Relaxed point defects in Ge2SiSe4Br4 (P2221)

Each is one defect in a periodic cell, named by the atoms that it adds and removes. Nearby atoms may have rearranged, and its site needn't be the most stable one. Unless it was free, the lattice is the bulk crystal's, which may come from another functional.

As in place of one Se atom (AsBr24Ge12Se23Si6, charge -1), loosely relaxed in r2SCAN+rVV10:
66
Lattice="0 10.08 0 0 0 11.3153 18.4578 0 0" pbc="T T T"
Ge 15.723 0.088 0.13
Ge 3.296 9.574 0.059
Ge 0.329 0.495 0.506
Se 8.017 8.526 0.839
Se 14.193 8.65 1.111
Br 4.966 6.525 1.339
Se 4.945 0.825 1.396
Se 11.093 1.015 1.36
Br 11.214 6.458 1.396
Se 16.913 1.6 1.51
Br 7.555 4.041 1.581
Br 17.415 6.503 1.614
Br 1.401 3.982 1.704
Br 13.782 3.968 1.655
Se 1.426 9.443 2.358
Si 6.147 5.278 2.719
Si 12.353 5.192 2.791
Si 0.089 5.207 2.972
Br 10.954 3.929 3.913
Br 4.792 3.997 3.87
Se 7.34 0.94 4.041
As 1.085 1.109 3.976
Br 7.287 6.546 4.12
Se 13.493 1.017 4.16
Br 17.136 4.025 4.178
Br 13.477 6.438 4.217
Br 1.352 6.355 4.362
Se 4.245 8.559 4.628
Se 10.397 8.57 4.558
Se 16.533 8.573 4.564
Ge 2.702 0.046 5.528
Ge 5.78 0.014 5.579
Ge 18.068 0 5.602
Ge 11.93 10.044 5.598
Ge 15.003 10.024 5.638
Ge 8.857 10.065 5.579
Se 4.243 1.552 6.528
Se 10.406 1.451 6.634
Se 16.49 1.37 6.777
Br 7.333 3.499 6.976
Br 13.508 3.546 7.074
Se 13.444 8.959 7.063
Se 7.322 9.111 7.097
Se 1.21 9.173 7.11
Br 1.174 3.551 7.193
Br 4.749 5.952 7.263
Br 10.942 6.021 7.296
Br 17.213 6.233 7.345
Si 6.157 4.713 8.4
Si 12.343 4.799 8.462
Si 0.059 4.915 8.523
Br 7.544 5.98 9.528
Se 4.999 9.109 9.54
Br 13.735 6.06 9.601
Br 1.51 6.105 9.666
Br 5.039 3.432 9.797
Se 11.121 8.927 9.8
Br 11.202 3.541 9.859
Br 17.263 3.734 9.881
Se 14.203 1.316 10.109
Se 8.065 1.468 10.216
Se 17.536 9.085 10.416
Se 1.952 1.482 10.505
Ge 6.42 10.032 11.133
Ge 9.542 10.028 11.211
Ge 12.644 10.015 11.245

As in place of one Se atom (AsBr24Ge12Se23Si6, charge +1), loosely relaxed in r2SCAN+rVV10:
66
Lattice="0 10.08 0 0 0 11.3153 18.4578 0 0" pbc="T T T"
Ge 9.432 0.083 0.01
Ge 12.517 0.077 0.034
Se 1.813 8.513 0.762
Se 4.583 1.095 0.979
Se 7.844 8.779 1.09
Se 17.347 0.927 1.155
Se 14.046 8.736 1.171
Se 10.966 1.201 1.434
Br 17.319 6.397 1.42
Br 4.915 6.475 1.461
Br 11.118 6.514 1.493
Br 1.487 3.925 1.709
Br 7.54 4.017 1.661
Br 13.678 4.007 1.734
Si 0.04 5.169 2.809
Si 6.136 5.239 2.816
Si 12.3 5.275 2.879
Br 4.799 3.935 3.975
Br 17.119 3.913 3.966
Br 10.937 4.032 4.064
Br 1.192 6.492 4.156
Br 7.261 6.549 4.185
Br 13.489 6.546 4.241
Se 7.392 1.068 4.267
Se 1.237 1.015 4.413
Se 13.664 1.046 4.371
Se 10.518 8.659 4.637
Se 4.274 8.714 4.801
Se 16.737 8.672 5.002
Ge 8.98 0.025 5.695
Ge 5.935 0.045 5.81
Ge 12.036 0.01 5.765
Ge 2.894 0.182 5.865
Ge 15.083 0.03 5.951
Ge 18.119 0.208 5.975
Se 10.489 1.502 6.759
Se 4.443 1.612 6.863
Br 1.243 3.673 6.947
Se 16.562 1.612 7.006
Br 7.427 3.634 7.071
Br 13.478 3.657 7.119
Br 4.852 6.069 7.235
Se 7.484 8.999 7.177
Br 16.963 5.882 7.338
Se 13.51 8.998 7.291
Br 10.957 6.162 7.383
Se 1.352 9.316 7.615
Si 0.053 4.795 8.432
Si 6.244 4.884 8.449
Si 12.328 4.898 8.536
As 1.643 0.97 9.36
Br 1.432 6.111 9.513
Br 7.635 6.113 9.617
Se 5.044 8.757 9.646
Br 13.73 6.102 9.721
Br 5.046 3.677 9.85
Se 16.866 8.643 9.771
Br 17.568 3.496 9.941
Br 11.158 3.627 9.901
Se 10.98 9.013 9.946
Se 7.944 1.506 10.152
Se 14.096 1.483 10.248
Ge 3.301 9.844 10.8
Ge 0.165 9.755 10.915
Ge 6.365 0.032 11.118
Ge 15.573 10.014 11.237

As in place of one Se atom (AsBr24Ge12Se23Si6, atomic moments summing to 0.6 μB), loosely relaxed in r2SCAN+rVV10:
66
Lattice="0 10.08 0 0 0 11.3153 18.4578 0 0" pbc="T T T"
Ge 9.525 0.04 0.068
Ge 12.611 0.052 0.099
Se 1.85 8.553 0.799
Se 7.964 8.701 1.135
Se 4.744 1.026 1.22
Se 17.405 1.047 1.207
Se 14.162 8.719 1.211
Br 17.315 6.379 1.314
Br 11.099 6.502 1.446
Se 11.044 1.157 1.5
Br 4.979 6.554 1.515
Br 1.486 3.941 1.668
Br 7.539 4.04 1.74
Br 13.651 4.01 1.686
Si 0.02 5.185 2.747
Si 12.26 5.253 2.842
Si 6.144 5.284 2.887
Br 17.107 3.929 3.907
Br 4.766 4.008 4.021
Br 10.882 4.016 4.018
Br 1.149 6.536 4.08
Se 13.498 1.131 4.219
Br 13.425 6.512 4.221
Se 7.282 1.035 4.257
Br 7.284 6.552 4.282
Se 1.227 0.88 4.37
Se 16.468 8.628 4.464
Se 10.408 8.653 4.579
Se 4.214 8.659 4.988
Ge 11.966 0.024 5.641
Ge 15.023 10.074 5.63
Ge 8.9 0.024 5.666
Ge 18.053 9.896 5.818
Ge 5.85 0.058 5.866
Ge 2.792 0.192 5.967
Se 16.522 1.439 6.732
Se 10.437 1.494 6.697
Se 4.394 1.683 6.839
Br 1.128 3.639 6.846
Br 7.438 3.589 7.147
Br 13.477 3.622 7.125
Se 13.481 9.016 7.093
Br 17.084 6.131 7.198
Se 7.454 9.07 7.234
Br 4.854 6.024 7.373
Br 10.927 6.126 7.357
Se 1.505 9.363 7.856
Si 18.454 4.831 8.316
Si 6.267 4.829 8.546
Si 12.32 4.882 8.509
As 1.816 1.085 9.474
Br 1.419 5.993 9.509
Br 17.319 3.551 9.703
Br 7.665 6.069 9.695
Br 13.715 6.123 9.668
Se 5.095 8.83 9.735
Se 16.981 8.762 9.804
Br 11.164 3.612 9.891
Br 5.116 3.589 9.959
Se 11.082 9.026 9.971
Se 8.023 1.487 10.274
Se 14.149 1.461 10.285
Ge 3.386 9.931 10.949
Ge 0.264 9.894 10.969
Ge 6.45 10.078 11.246
Ge 15.677 10.056 11.303
